Relaxed point defects in LaY2Cu4 (Immm)

Each is one defect in a periodic cell, named by the atoms that it adds and removes. Nearby atoms may have rearranged, and its site needn't be the most stable one. Unless it was free, the lattice is the bulk crystal's, which may come from another functional.

One interstitial H atom (Cu8HLa2Y4), relaxed in r2SCAN with the lattice free:
15
Lattice="-3.7739 0 -4.1377 -7.5495 0 0.0016 1.8896 9.5176 -10.3467" pbc="T T T"
La -1.887 9.513 -12.414
Y -9.437 5.954 -10.527
Cu -3.775 8.232 -10.345
Cu 0 8.231 -10.345
Y -5.663 5.953 -10.161
H -5.663 4.771 -8.275
Cu -3.53 6.841 -8.277
Cu -0.247 6.841 -8.275
Cu -9.426 2.662 -6.231
Cu -5.676 2.662 -6.18
Cu -9.439 1.271 -4.136
Cu -5.664 1.258 -4.136
Y -3.765 3.56 -4.135
Y -0.013 3.56 -4.14
La -7.552 0.031 -2.067
